Relaxed surfaces of HfTaN (P4/nmm)

Miller indices refer to the conventional cell with roughly a = 3.3 Å, c = 7.8 Å. A slab's termination, or an adsorbate's site, needn't be the most stable one. Unless it was free, the lattice is the bulk crystal's, which may come from another functional.

A (001) slab (2 Hf, 2 N and 2 Ta atoms), relaxed in RPBE:
6
Lattice="3.338 0 0 0 3.338 0 0 0 20.7043" pbc="T T F"
N 0.835 0.835 7.465
Hf 2.504 2.504 7.722
Ta 0.835 0.835 9.672
Ta 2.504 2.504 11.033
Hf 0.835 0.835 12.983
N 2.504 2.504 13.239

A (001) slab with O added as an adsorbate (8 Hf, 8 N, 1 O and 8 Ta atoms), relaxed in RPBE with the first 12 atoms held:
25
Lattice="6.676 0 0 0 6.676 0 0 0 20.7043" pbc="T T F"
N 0.835 0.835 6.215
N 4.173 0.835 6.215
N 0.835 4.173 6.215
N 4.173 4.173 6.215
Hf 2.504 2.504 6.472
Hf 5.842 2.504 6.472
Hf 2.504 5.842 6.472
Hf 5.842 5.842 6.472
Ta 0.835 0.835 8.422
Ta 4.173 0.835 8.422
Ta 0.835 4.173 8.422
Ta 4.173 4.173 8.422
Ta 2.465 2.512 9.804
Ta 5.88 2.512 9.804
Ta 2.428 5.839 9.813
Ta 5.917 5.839 9.813
Hf 4.173 0.967 11.718
Hf 4.173 4.282 11.719
N 2.772 5.966 11.858
N 5.573 5.966 11.858
N 2.527 2.535 12.035
N 5.818 2.535 12.035
Hf 0.835 3.873 12.107
Hf 0.835 0.292 12.244
O 0.835 5.376 13.462

A (001) slab with O added as an adsorbate (8 Hf, 8 N, 1 O and 8 Ta atoms), relaxed in RPBE with the first 12 atoms held:
25
Lattice="6.676 0 0 0 6.676 0 0 0 20.7043" pbc="T T F"
N 0.835 0.835 6.215
N 4.173 0.835 6.215
N 0.835 4.173 6.215
N 4.173 4.173 6.215
Hf 2.504 2.504 6.472
Hf 5.842 2.504 6.472
Hf 2.504 5.842 6.472
Hf 5.842 5.842 6.472
Ta 0.835 0.835 8.422
Ta 4.173 0.835 8.422
Ta 0.835 4.173 8.422
Ta 4.173 4.173 8.422
Ta 2.47 2.47 9.809
Ta 5.875 2.47 9.809
Ta 2.47 5.875 9.809
Ta 5.875 5.875 9.809
Hf 4.173 0.835 11.775
Hf 0.835 4.173 11.775
Hf 4.173 4.173 11.778
N 2.548 2.548 11.957
N 5.797 2.548 11.957
N 2.548 5.797 11.957
N 5.797 5.797 11.957
Hf 0.835 0.835 12.375
O 0.835 0.835 14.17

A (001) slab (8 Hf, 8 N and 8 Ta atoms), relaxed in RPBE with the first 12 atoms held:
24
Lattice="6.676 0 0 0 6.676 0 0 0 20.7043" pbc="T T F"
N 0.835 0.835 6.215
N 4.173 0.835 6.215
N 0.835 4.173 6.215
N 4.173 4.173 6.215
Hf 2.504 2.504 6.472
Hf 5.842 2.504 6.472
Hf 2.504 5.842 6.472
Hf 5.842 5.842 6.472
Ta 0.835 0.835 8.422
Ta 4.173 0.835 8.422
Ta 0.835 4.173 8.422
Ta 4.173 4.173 8.422
Ta 2.503 2.503 9.796
Ta 5.842 2.503 9.796
Ta 2.504 5.841 9.796
Ta 5.841 5.841 9.796
Hf 0.835 0.836 11.746
Hf 4.173 0.83 11.746
Hf 0.835 4.179 11.744
Hf 4.173 4.164 11.747
N 2.507 2.502 12.005
N 5.838 2.502 12.005
N 2.5 5.842 12.004
N 5.845 5.842 12.004
